Relaxed structures from a DFT study of interstitial H in amorphous In-Ga-Zn oxide (In:Ga:Zn = 4:1:1)

They can include metastable forms and reference structures, such as a clean host or a free molecule. Learned potentials proposed many of the starting structures, and made any amorphous part.

A periodic cell (Ga12HIn48O102Zn12, charge +1), relaxed in r2SCAN:
175
Lattice="13.0452 0 0 0 13.0452 0 0 0 13.0452" pbc="T T T"
O 10.913 12.686 0.002
O 3.283 8.398 0.107
O 9.599 2.458 0.305
O 9.893 5.448 0.306
O 5.401 5.993 0.398
O 0.853 9.709 0.448
Ga 2.534 12.672 0.35
O 12.381 4.301 0.528
O 7.655 7.999 0.523
In 12.646 11.529 0.533
O 7.026 3.447 0.606
O 0.337 6.892 0.559
In 6.577 12.108 0.744
O 6.057 9.946 0.763
O 8.537 11.158 0.772
O 2.58 1.411 0.885
O 10.935 8.291 0.998
Zn 10.619 1.024 1.316
In 4.095 10.089 1.263
O 12.616 1.657 1.437
In 4.38 4.393 1.41
O 2.304 4.471 1.363
In 11.512 6.243 1.488
In 8.806 4.134 1.582
O 4.582 12.182 1.643
O 7.5 0.786 1.677
Zn 6.519 6.842 1.809
In 1.624 8.081 1.801
O 1.565 12.145 1.921
In 7.983 9.591 1.995
Ga 12.398 3.388 2.185
Ga 6.5 2.106 2.527
O 11.957 11.132 2.469
O 4.784 2.715 2.583
O 10.627 3.635 2.637
In 1.383 1.084 2.666
O 7.955 5.735 2.685
O 2.966 9.502 2.847
O 12.891 5.281 2.945
O 2.438 6.625 3.05
In 11.353 9.092 2.953
Ga 1.678 4.874 3.072
O 5.296 5.502 3.124
Zn 0.982 10.72 3.059
O 10.11 0.718 3.157
O 6.907 8.24 3.237
O 7.019 11.236 3.216
O 7.772 3.248 3.338
O 0.784 2.989 3.39
O 10.761 6.932 3.369
O 0.34 8.847 3.356
O 9.363 9.3 3.588
In 4.613 12.72 3.576
In 8.227 12.9 3.732
O 6.215 0.886 4.043
Ga 6.78 4.775 4.065
In 8.753 7.125 4.066
In 11.409 12.31 4.153
O 0.141 0.327 4.309
O 3.05 0.907 4.257
In 9.772 2.786 4.319
Zn 3.949 2.834 4.524
O 2.788 4.455 4.534
In 3.944 6.39 4.452
In 6.191 9.71 4.547
In 11.946 5.8 4.743
Ga 3.149 9.594 4.72
O 4.467 11.016 4.793
O 1.655 10.903 4.965
Zn 13.032 2.497 5.119
O 4.655 8.301 5.087
O 11.608 10.286 5.072
O 8.472 1.449 5.337
O 5.809 3.576 5.282
O 10.209 4.702 5.255
O 7.228 6.087 5.313
O 9.577 12.073 5.265
In 1.732 12.896 5.636
O 11.214 2.104 5.739
In 0.297 9.258 5.72
In 9.593 9.971 5.665
O 2.215 8.418 5.824
O 12.242 7.489 5.893
In 6.558 1.664 6.04
O 0.054 4.436 6.005
O 9.211 7.841 6.038
O 7.496 10.093 6.109
O 1.095 1.661 6.537
O 3.86 5.817 6.63
O 6.104 12.7 6.59
In 2.056 4.393 6.666
Zn 4.47 11.778 6.704
O 3.604 2.938 6.756
In 9.792 0.852 6.881
In 10.941 3.933 7.074
In 7.549 7.045 7.131
In 5.297 4.301 7.244
In 3.804 7.88 7.226
Ga 7.33 11.506 7.266
In 10.862 7.578 7.396
O 4.233 10.007 7.453
O 2.847 12.581 7.466
O 11.655 13.034 7.523
Ga 12.86 1.342 7.824
O 9.356 2.732 7.814
O 0.164 10.238 7.773
O 6.438 2.605 7.897
O 10.186 9.6 7.907
O 8.62 12.597 7.984
Zn 2.931 1.605 8.064
O 10.219 5.682 8.06
O 5.719 7.702 8.236
O 6.953 5.305 8.336
O 12.189 2.937 8.408
In 2.531 10.502 8.528
In 11.366 11.262 8.577
O 12.435 7.275 8.82
O 2.36 8.162 8.756
O 1.916 4.625 8.864
O 7.176 10.488 8.881
O 8.267 7.72 9.014
O 1.187 1.37 9.159
In 8.367 3.902 9.175
Zn 0.264 8.992 9.212
Zn 5.466 9.493 9.193
Ga 8.764 9.459 9.439
Ga 5.834 1.944 9.53
O 4.101 2.532 9.472
O 5.962 0.136 9.616
In 1.32 6.533 9.714
Ga 6.59 6.763 9.791
In 11.112 5.964 9.947
In 0.347 3.291 10.026
O 9.679 11.071 10.027
In 7.861 12.33 10.008
O 4.009 10.386 10.153
O 1.348 10.896 10.177
O 12.109 12.414 10.263
O 9.983 4.271 10.475
O 5.095 5.616 10.468
In 1.299 12.916 10.536
O 7.045 2.917 10.645
In 3.404 4.128 10.594
O 12.899 5.217 10.81
H 12.092 11.639 10.908
O 0.811 8.285 10.951
O 5.844 8.254 11.006
O 7.705 5.948 11.126
In 4.793 12.123 11.084
O 8.927 0.516 11.279
O 10.822 7.428 11.324
O 3.202 0.398 11.406
Zn 10.906 0.668 11.352
O 12.122 2.179 11.444
O 2.579 5.969 11.412
O 8.575 9.194 11.389
O 6.678 11.233 11.615
O 1.667 3.241 11.67
In 2.204 9.682 11.725
O 11.75 10.411 11.943
In 6.356 4.578 11.967
In 4.338 7.05 11.957
In 10.856 3.71 12.234
Ga 6.855 9.353 12.17
In 9.774 10.973 12.193
In 9.04 7.159 12.29
O 4.475 3.585 12.403
In 12.33 8.454 12.426
O 5.824 0.677 12.508
In 7.731 1.713 12.535
O 0.812 12.89 12.527
Zn 4.112 1.722 12.653
In 1.131 5.103 12.736
O 3.347 11.17 12.681
Zn 0.657 1.884 12.817

A periodic cell (Ga12HIn48O102Zn12, charge +1), relaxed in HSE06:
175
Lattice="13.0452 0 0 0 13.0452 0 0 0 13.0452" pbc="T T T"
O 3.284 8.405 0.093
O 9.598 2.46 0.296
O 9.893 5.447 0.328
Ga 2.494 12.672 0.32
O 5.397 5.987 0.404
O 12.379 4.304 0.527
O 7.678 7.996 0.523
O 0.841 9.705 0.451
In 12.625 11.522 0.532
O 7.052 3.458 0.577
O 0.347 6.885 0.567
O 8.528 11.123 0.747
In 6.59 12.098 0.745
O 6.058 9.931 0.758
O 2.565 1.393 0.89
O 10.976 8.279 1.02
Zn 10.607 1.021 1.313
In 4.101 10.09 1.251
O 12.607 1.662 1.431
In 4.384 4.393 1.411
O 2.315 4.491 1.366
In 11.515 6.244 1.494
In 8.809 4.127 1.587
O 7.499 0.779 1.677
O 4.622 12.154 1.659
Zn 6.54 6.838 1.806
In 1.617 8.087 1.807
O 1.536 12.149 1.897
In 7.988 9.583 1.998
Ga 12.391 3.388 2.184
Ga 6.513 2.089 2.545
O 11.946 11.124 2.465
O 4.807 2.718 2.568
O 10.618 3.603 2.639
In 1.353 1.073 2.659
O 7.96 5.725 2.697
O 2.969 9.505 2.827
O 12.883 5.27 2.952
In 11.362 9.082 2.96
Ga 1.673 4.88 3.069
O 5.294 5.499 3.131
O 2.423 6.636 3.057
Zn 0.972 10.728 3.054
O 10.103 0.698 3.161
O 6.921 8.241 3.245
O 7.061 11.216 3.222
O 7.775 3.244 3.338
O 0.771 2.975 3.386
O 10.763 6.915 3.379
O 0.341 8.852 3.353
O 9.375 9.277 3.577
In 4.602 12.726 3.568
In 8.235 12.886 3.743
O 6.218 0.866 4.046
Ga 6.782 4.774 4.063
In 8.759 7.121 4.07
In 11.402 12.295 4.145
O 3.044 0.897 4.248
O 0.135 0.296 4.301
In 9.785 2.774 4.328
In 3.939 6.399 4.433
Zn 3.941 2.848 4.505
O 2.788 4.466 4.521
In 6.195 9.71 4.541
Ga 3.146 9.598 4.7
In 11.956 5.802 4.753
O 4.475 11.016 4.771
O 1.657 10.905 4.953
Zn 0 2.525 5.145
O 4.646 8.307 5.059
O 11.602 10.272 5.065
O 8.479 1.448 5.349
O 5.807 3.56 5.273
O 10.247 4.681 5.263
O 7.254 6.069 5.322
O 9.583 12.059 5.256
In 9.587 9.961 5.645
In 1.727 12.888 5.626
In 0.297 9.27 5.725
O 11.213 2.11 5.76
O 2.216 8.445 5.827
O 12.251 7.494 5.892
In 6.563 1.653 6.035
O 0.093 4.454 5.998
O 9.211 7.84 6.043
O 7.5 10.112 6.091
O 1.081 1.621 6.542
O 3.869 5.834 6.608
O 6.106 12.703 6.602
In 2.072 4.443 6.671
Zn 4.473 11.773 6.68
O 3.58 2.976 6.769
In 9.783 0.881 6.909
In 10.928 3.941 7.091
In 7.56 7.024 7.139
In 5.3 4.301 7.215
In 3.8 7.891 7.213
Ga 7.342 11.514 7.26
In 10.882 7.598 7.393
O 4.249 10 7.442
O 2.847 12.568 7.448
O 11.616 0.014 7.571
Ga 12.847 1.347 7.831
O 9.349 2.759 7.845
O 0.106 10.245 7.767
O 6.395 2.596 7.871
O 10.17 9.596 7.915
O 8.616 12.613 7.986
Zn 2.909 1.624 8.062
O 10.256 5.708 8.062
O 5.71 7.689 8.227
O 6.95 5.291 8.333
O 12.211 2.963 8.395
In 2.601 10.519 8.556
In 11.351 11.26 8.569
O 12.447 7.288 8.826
O 2.363 8.175 8.75
O 1.927 4.656 8.869
O 7.189 10.499 8.871
O 8.238 7.722 9.013
O 1.167 1.366 9.172
In 8.37 3.924 9.212
Zn 0.308 8.998 9.191
Zn 5.49 9.489 9.184
Ga 8.756 9.46 9.43
Ga 5.826 1.957 9.519
O 4.088 2.527 9.493
O 5.974 0.156 9.643
In 1.331 6.545 9.729
Ga 6.575 6.764 9.79
In 11.138 5.982 9.947
In 0.34 3.303 10.029
O 9.668 11.074 10.033
In 7.863 12.338 10.008
O 4.059 10.423 10.143
O 1.387 10.894 10.167
O 12.107 12.383 10.262
O 9.992 4.309 10.487
O 5.088 5.617 10.483
In 1.29 12.905 10.527
O 7.035 2.933 10.63
In 3.399 4.13 10.601
O 12.913 5.226 10.802
H 12.085 11.621 10.91
O 5.843 8.246 11.018
O 0.815 8.295 10.957
O 7.689 5.939 11.123
In 4.807 12.14 11.094
O 8.911 0.547 11.26
O 3.187 0.375 11.423
Zn 10.899 0.66 11.35
O 12.101 2.195 11.432
O 2.583 5.967 11.421
O 10.822 7.401 11.354
O 8.575 9.181 11.378
O 6.682 11.237 11.617
O 1.653 3.253 11.667
In 2.178 9.686 11.756
In 6.343 4.575 11.964
In 4.34 7.047 11.969
O 11.739 10.392 11.963
In 10.847 3.717 12.241
Ga 6.862 9.355 12.168
In 9.772 10.948 12.185
In 9.026 7.133 12.276
O 4.47 3.582 12.41
In 12.33 8.441 12.431
O 5.828 0.671 12.524
In 7.726 1.715 12.533
O 0.78 12.884 12.506
Zn 4.109 1.715 12.671
In 1.132 5.104 12.74
O 3.33 11.167 12.692
Zn 0.631 1.885 12.806
O 10.896 12.672 13.042

A periodic cell (Ga12HIn48O102Zn12, charge -1), relaxed in r2SCAN:
175
Lattice="13.0452 0 0 0 13.0452 0 0 0 13.0452" pbc="T T T"
O 3.247 8.414 0.095
O 9.882 5.429 0.329
Ga 2.589 12.645 0.335
O 9.59 2.475 0.353
O 5.357 6.037 0.445
O 7.634 8.053 0.514
O 0.829 9.677 0.536
In 12.63 11.557 0.548
O 7.014 3.453 0.635
O 12.366 4.281 0.599
O 0.311 6.859 0.582
O 8.513 11.207 0.745
In 6.543 12.141 0.728
O 6.035 9.993 0.75
O 2.568 1.384 0.901
O 10.86 8.172 1.048
Zn 10.616 1.011 1.293
In 4.068 10.083 1.271
O 2.227 4.285 1.365
O 12.627 1.623 1.45
In 4.311 4.464 1.472
In 11.502 6.172 1.55
In 8.779 4.14 1.616
O 4.505 12.213 1.586
O 7.473 0.804 1.708
Zn 6.484 6.862 1.836
In 1.649 8.031 1.803
O 1.588 12.085 1.902
In 8.003 9.618 1.977
Ga 12.381 3.325 2.239
Ga 6.457 2.124 2.544
O 11.953 11.073 2.467
O 4.738 2.743 2.612
In 1.366 1.03 2.681
O 10.612 3.643 2.678
O 7.907 5.738 2.676
O 2.548 6.478 2.807
O 3.012 9.425 2.892
O 12.892 5.245 3.006
In 11.346 9.04 2.981
Zn 1.044 10.613 3.026
O 10.117 0.671 3.127
Ga 1.652 4.796 3.063
O 5.234 5.509 3.204
O 6.914 8.252 3.203
O 7.03 11.236 3.156
O 0.336 8.739 3.343
O 7.718 3.262 3.383
O 10.742 6.87 3.425
O 0.731 2.912 3.481
In 4.527 12.749 3.54
O 9.348 9.272 3.587
In 8.216 12.895 3.682
O 6.154 0.872 4.035
Ga 6.691 4.758 4.134
In 8.722 7.114 4.059
In 11.385 12.219 4.161
O 0.124 0.204 4.266
O 2.952 0.856 4.282
In 9.73 2.772 4.338
In 3.795 6.468 4.468
In 6.205 9.727 4.501
Zn 3.895 2.855 4.58
O 2.713 4.504 4.572
O 4.509 11.029 4.689
In 11.901 5.699 4.789
Ga 3.238 9.538 4.893
O 1.666 10.722 4.944
O 4.772 8.251 5.097
O 11.618 10.149 5.053
Zn 13.034 2.334 5.24
O 9.541 12.008 5.21
O 8.438 1.39 5.303
O 10.185 4.631 5.332
O 7.266 6.053 5.322
O 5.742 3.54 5.362
O 2.284 7.982 5.577
In 1.616 12.705 5.643
O 11.166 2.038 5.691
In 0.371 9.058 5.673
In 9.603 9.933 5.698
O 12.237 7.366 5.941
In 6.533 1.615 6.035
O 9.196 7.801 6.045
O 0.017 4.331 6.083
O 7.484 10.085 6.091
O 6.036 12.658 6.619
O 0.875 1.345 6.681
O 3.453 2.858 6.671
In 2.026 4.457 6.708
O 3.88 5.714 6.71
Zn 4.423 11.707 6.698
In 9.798 0.773 6.821
O 3.758 9.899 6.916
In 11.013 3.818 7.112
In 7.528 7.009 7.138
In 3.835 7.769 7.247
Ga 7.313 11.492 7.247
O 11.594 12.785 7.291
In 5.191 4.159 7.426
In 10.823 7.538 7.414
O 2.816 12.535 7.395
O 0.473 9.981 7.631
Zn 2.687 1.487 7.766
O 9.404 2.65 7.823
O 6.581 2.573 7.877
O 10.126 9.59 7.899
O 8.535 12.65 7.954
O 10.232 5.601 8.076
Ga 12.734 1.026 8.163
O 5.745 7.747 8.232
O 6.954 5.305 8.399
O 12.16 2.757 8.49
In 2.428 10.337 8.46
In 11.369 11.289 8.729
O 12.419 7.242 8.822
O 1.865 4.683 8.876
O 2.584 8.069 8.888
O 7.211 10.499 8.87
O 8.265 7.715 9.026
In 8.421 3.889 9.121
O 1.387 1.469 9.225
O 4.385 3.049 9.262
Zn 12.941 9.085 9.308
Zn 5.574 9.445 9.262
Ga 8.785 9.482 9.426
Ga 5.909 2.059 9.54
O 5.963 0.268 9.653
In 1.306 6.606 9.733
O 4.191 10.662 9.652
Ga 6.642 6.758 9.825
O 12.27 12.996 9.792
In 0.391 3.293 10.01
In 11.113 5.929 9.964
H 11.846 10.051 9.974
O 9.623 11.177 10.04
In 7.846 12.409 9.986
O 1.446 10.911 10.21
O 9.965 4.258 10.506
O 5.117 5.708 10.532
In 1.33 12.928 10.523
In 3.404 4.201 10.639
O 7.109 2.987 10.681
O 12.897 5.205 10.839
O 0.732 8.296 10.961
O 5.83 8.339 11.011
In 4.774 12.148 10.994
Zn 11.03 0.684 11.214
O 7.702 6.015 11.224
O 8.967 0.575 11.251
O 10.807 7.407 11.32
O 3.249 0.442 11.448
O 8.586 9.233 11.373
O 12.182 2.249 11.514
O 2.558 6.001 11.46
O 6.649 11.28 11.585
O 1.712 3.261 11.672
In 2.032 9.684 11.818
In 6.359 4.617 12.016
In 4.33 7.101 11.96
Ga 6.876 9.408 12.171
O 11.655 10.337 12.196
In 9.766 11.08 12.172
In 10.855 3.707 12.265
O 4.478 3.624 12.442
In 9.069 7.197 12.36
O 5.853 0.735 12.534
In 7.759 1.744 12.527
In 12.267 8.403 12.491
O 0.847 12.856 12.52
O 3.373 11.118 12.587
Zn 4.136 1.755 12.726
Zn 0.7 1.871 12.831
In 1.103 5.074 12.751
O 10.956 12.768 12.952

A periodic cell (Ga12HIn48O102Zn12, charge -1), relaxed in HSE06:
175
Lattice="13.0452 0 0 0 13.0452 0 0 0 13.0452" pbc="T T T"
O 3.248 8.424 0.077
O 9.589 2.478 0.344
Ga 2.554 12.646 0.308
O 9.882 5.432 0.355
O 5.353 6.035 0.453
O 7.658 8.059 0.522
O 0.824 9.672 0.53
In 12.619 11.548 0.544
O 7.043 3.475 0.602
O 12.366 4.289 0.599
O 0.324 6.854 0.582
O 8.49 11.18 0.72
In 6.542 12.141 0.726
O 6.032 9.988 0.751
O 2.554 1.371 0.897
O 10.905 8.167 1.069
Zn 10.608 1.013 1.292
In 4.069 10.089 1.255
O 12.621 1.63 1.444
O 2.245 4.318 1.365
In 4.324 4.459 1.469
In 8.778 4.137 1.623
In 11.51 6.177 1.554
O 4.528 12.196 1.601
O 7.466 0.793 1.732
Zn 6.503 6.862 1.837
In 1.646 8.04 1.801
O 1.56 12.09 1.876
In 8.006 9.618 1.987
Ga 12.374 3.326 2.238
O 11.945 11.061 2.458
Ga 6.46 2.1 2.583
O 4.755 2.747 2.603
In 1.346 1.021 2.673
O 10.6 3.605 2.678
O 7.907 5.729 2.692
O 2.521 6.499 2.825
O 3.012 9.437 2.868
O 12.881 5.23 3.012
In 11.356 9.033 2.986
Zn 1.051 10.613 3.017
O 10.112 0.641 3.125
Ga 1.648 4.809 3.057
O 5.223 5.504 3.215
O 6.932 8.255 3.214
O 7.064 11.219 3.174
O 0.338 8.741 3.339
O 7.715 3.26 3.387
O 10.74 6.853 3.431
O 0.719 2.897 3.475
In 4.514 12.739 3.539
O 9.363 9.258 3.581
In 8.226 12.88 3.691
O 6.137 0.853 4.052
Ga 6.689 4.763 4.136
In 8.728 7.113 4.063
In 11.379 12.2 4.144
O 0.116 0.173 4.255
O 2.936 0.833 4.259
In 9.73 2.769 4.348
In 3.785 6.475 4.459
In 6.217 9.723 4.507
Zn 3.893 2.88 4.575
O 2.702 4.516 4.567
O 4.525 11.021 4.68
In 11.904 5.697 4.795
Ga 3.248 9.535 4.882
O 1.677 10.713 4.932
O 4.772 8.252 5.068
O 11.62 10.135 5.053
O 9.554 11.998 5.207
O 8.434 1.384 5.303
Zn 13.028 2.34 5.252
O 10.209 4.615 5.336
O 7.288 6.045 5.329
O 5.738 3.53 5.362
O 2.299 7.98 5.57
In 1.608 12.691 5.621
O 11.152 2.039 5.703
In 0.385 9.049 5.663
In 9.608 9.927 5.69
O 12.246 7.362 5.937
In 6.531 1.603 6.033
O 0.03 4.333 6.084
O 9.198 7.802 6.054
O 7.5 10.102 6.081
O 6.046 12.655 6.638
O 0.844 1.304 6.678
O 3.424 2.869 6.674
In 2.027 4.475 6.713
O 3.884 5.711 6.705
Zn 4.429 11.701 6.691
In 9.782 0.792 6.835
O 3.776 9.883 6.908
In 11.011 3.821 7.12
In 7.54 6.987 7.148
In 3.841 7.763 7.237
Ga 7.329 11.495 7.252
O 11.55 12.8 7.334
In 5.179 4.147 7.418
In 10.839 7.547 7.407
O 2.816 12.534 7.351
O 0.53 9.955 7.606
Zn 2.647 1.47 7.733
O 9.399 2.672 7.839
O 6.551 2.562 7.855
O 10.121 9.586 7.915
O 8.542 12.653 7.969
O 10.271 5.615 8.079
Ga 12.717 1.028 8.176
O 5.745 7.734 8.221
O 6.966 5.294 8.406
O 12.17 2.769 8.487
In 2.452 10.315 8.451
O 12.416 7.267 8.829
In 11.309 11.322 8.76
O 1.858 4.702 8.872
O 2.598 8.056 8.878
O 7.217 10.502 8.869
O 8.245 7.713 9.027
In 8.436 3.905 9.148
O 1.377 1.463 9.227
O 4.407 3.097 9.271
Zn 12.961 9.111 9.282
Zn 5.585 9.435 9.265
Ga 8.771 9.476 9.426
Ga 5.914 2.079 9.532
O 4.216 10.687 9.613
O 5.967 0.292 9.685
In 1.311 6.62 9.735
Ga 6.637 6.756 9.824
O 12.264 13.007 9.805
In 0.392 3.303 10.007
In 11.134 5.947 9.966
H 11.878 10.112 9.966
In 7.834 12.416 9.999
O 9.6 11.18 10.065
O 1.487 10.912 10.201
O 9.974 4.295 10.52
In 1.32 12.917 10.51
In 3.403 4.213 10.647
O 5.118 5.719 10.55
O 7.115 3.003 10.668
O 12.911 5.217 10.825
O 0.729 8.31 10.956
O 5.827 8.341 11.022
In 4.765 12.146 10.98
O 8.948 0.598 11.243
Zn 11.02 0.697 11.23
O 7.689 6.018 11.231
O 10.806 7.384 11.352
O 8.58 9.225 11.368
O 3.243 0.423 11.453
O 12.167 2.275 11.511
O 2.562 6.005 11.46
O 6.627 11.284 11.582
O 1.707 3.277 11.662
In 2.018 9.687 11.826
In 6.352 4.619 12.01
In 4.335 7.101 11.972
Ga 6.879 9.415 12.176
O 11.646 10.318 12.209
In 9.768 11.056 12.181
In 10.847 3.722 12.276
O 4.479 3.621 12.44
In 9.056 7.179 12.354
In 7.755 1.758 12.523
In 12.271 8.392 12.492
O 0.823 12.852 12.498
O 5.869 0.743 12.555
O 3.355 11.12 12.592
Zn 4.14 1.746 12.736
In 1.105 5.079 12.747
Zn 0.681 1.873 12.821
O 10.943 12.751 12.953

A periodic cell (Ga12HIn48O102Zn12, charge +1), relaxed in r2SCAN:
175
Lattice="13.0452 0 0 0 13.0452 0 0 0 13.0452" pbc="T T T"
O 3.263 8.429 0.177
O 9.631 2.42 0.319
O 9.915 5.45 0.301
Ga 2.571 12.717 0.323
O 5.379 6.004 0.422
O 0.797 9.844 0.394
O 7.618 8.036 0.523
O 7.047 3.451 0.57
O 12.39 4.299 0.561
O 0.372 6.886 0.645
O 8.587 11.105 0.649
In 12.765 11.666 0.637
O 6.064 9.995 0.728
In 6.6 12.12 0.723
O 2.595 1.437 0.892
O 10.951 8.287 1.001
Zn 10.64 0.918 1.206
In 4.119 10.128 1.301
O 12.612 1.608 1.41
In 4.365 4.393 1.423
O 2.288 4.464 1.389
In 11.519 6.206 1.546
In 8.796 4.124 1.571
O 7.508 0.785 1.673
O 4.594 12.209 1.677
Zn 6.494 6.833 1.839
In 1.698 8.053 1.864
O 1.562 12.144 1.899
In 7.991 9.617 1.979
Ga 12.381 3.332 2.197
Ga 6.473 2.077 2.531
O 11.957 11.136 2.485
O 4.768 2.711 2.591
O 10.619 3.669 2.624
In 1.417 1.086 2.683
O 7.964 5.738 2.66
O 2.976 9.51 2.873
O 12.887 5.266 2.997
In 11.361 9.091 2.988
O 10.126 0.651 3.059
Ga 1.662 4.854 3.101
O 5.305 5.469 3.146
O 2.472 6.592 3.098
Zn 0.98 10.713 3.093
O 6.889 8.248 3.216
O 7.019 11.22 3.179
O 7.738 3.246 3.328
O 0.354 8.826 3.319
O 0.746 2.952 3.422
O 10.777 6.939 3.398
O 9.351 9.28 3.572
In 4.594 12.683 3.634
In 8.233 12.891 3.673
O 6.196 0.863 4.03
Ga 6.76 4.731 4.108
In 8.748 7.116 4.059
In 11.395 12.31 4.189
O 0.146 0.284 4.261
O 3.01 0.857 4.29
In 9.745 2.808 4.291
In 3.968 6.317 4.503
In 6.174 9.686 4.541
Zn 3.927 2.805 4.566
O 2.761 4.434 4.561
In 11.928 5.776 4.789
Ga 3.131 9.541 4.76
O 4.445 10.961 4.825
O 1.614 10.834 4.988
O 4.647 8.249 5.113
O 11.599 10.216 5.066
Zn 13.036 2.384 5.197
O 9.536 12.037 5.201
O 8.456 1.427 5.265
O 5.774 3.551 5.349
O 10.192 4.688 5.269
O 7.247 6.075 5.292
O 11.169 2.08 5.642
In 9.564 9.961 5.662
In 1.64 12.814 5.662
In 0.275 9.227 5.828
O 2.205 8.396 5.895
In 6.559 1.626 6.027
O 0.031 4.371 6.044
O 12.28 7.424 5.984
O 9.214 7.827 6.04
O 7.469 10.101 6.094
O 5.995 12.681 6.566
O 0.917 1.458 6.673
O 3.492 2.855 6.683
In 2.032 4.428 6.694
O 3.874 5.744 6.678
In 9.77 0.81 6.799
Zn 4.382 11.726 6.776
In 11.002 3.842 7.05
In 7.575 6.957 7.14
In 3.859 7.819 7.245
Ga 7.249 11.513 7.243
O 11.602 12.873 7.184
In 5.199 4.15 7.415
In 10.844 7.612 7.436
O 4.174 9.964 7.524
O 2.749 12.497 7.477
Zn 2.726 1.53 7.849
O 9.391 2.68 7.775
O 6.555 2.535 7.894
O 10.141 9.652 7.889
O 0.147 10.127 7.896
O 8.499 12.662 7.93
O 10.289 5.634 7.999
Ga 12.729 1.077 8.109
O 5.772 7.69 8.241
O 6.951 5.26 8.375
O 12.132 2.794 8.469
In 2.345 10.273 8.527
In 11.337 11.332 8.575
O 2.499 8.078 8.814
O 1.833 4.713 8.859
O 7.113 10.505 8.864
O 12.28 7.459 9.012
O 8.328 7.706 8.989
In 8.362 3.808 9.123
O 1.338 1.479 9.223
Zn 5.399 9.49 9.209
O 4.31 2.974 9.255
Ga 8.708 9.502 9.35
Ga 5.837 1.982 9.526
O 5.899 0.178 9.624
In 1.25 6.656 9.708
Zn 12.83 9.296 9.738
O 12.226 12.939 9.713
Ga 6.585 6.764 9.792
In 11.093 5.864 9.89
In 0.373 3.313 9.99
O 9.609 11.167 9.962
In 7.839 12.409 9.984
O 3.919 10.354 10.199
O 1.265 10.881 10.229
O 9.915 4.264 10.507
O 5.086 5.684 10.507
In 1.296 12.915 10.481
In 3.381 4.218 10.603
O 7.055 2.918 10.655
O 12.859 5.23 10.82
H 10.741 8.245 10.973
O 5.84 8.293 11.011
Zn 11.004 0.633 11.143
O 7.676 5.965 11.147
O 0.882 8.27 11.058
In 4.775 12.104 11.066
O 8.988 0.599 11.202
O 8.599 9.154 11.323
O 11.579 9.858 11.264
O 3.235 0.429 11.395
O 2.555 6.016 11.437
O 10.771 7.341 11.366
O 12.155 2.203 11.465
O 6.682 11.259 11.567
O 1.681 3.292 11.665
In 2.279 9.714 11.707
In 6.331 4.579 11.956
In 4.328 7.092 11.984
Ga 6.883 9.398 12.139
In 9.875 10.862 12.065
In 10.873 3.68 12.236
O 4.462 3.598 12.403
In 8.945 7.094 12.357
O 5.86 0.689 12.508
In 7.769 1.727 12.499
O 0.854 12.935 12.485
In 12.46 8.466 12.591
Zn 4.156 1.731 12.66
In 1.134 5.107 12.747
O 3.377 11.199 12.707
Zn 0.683 1.913 12.796
O 11.033 12.525 12.848
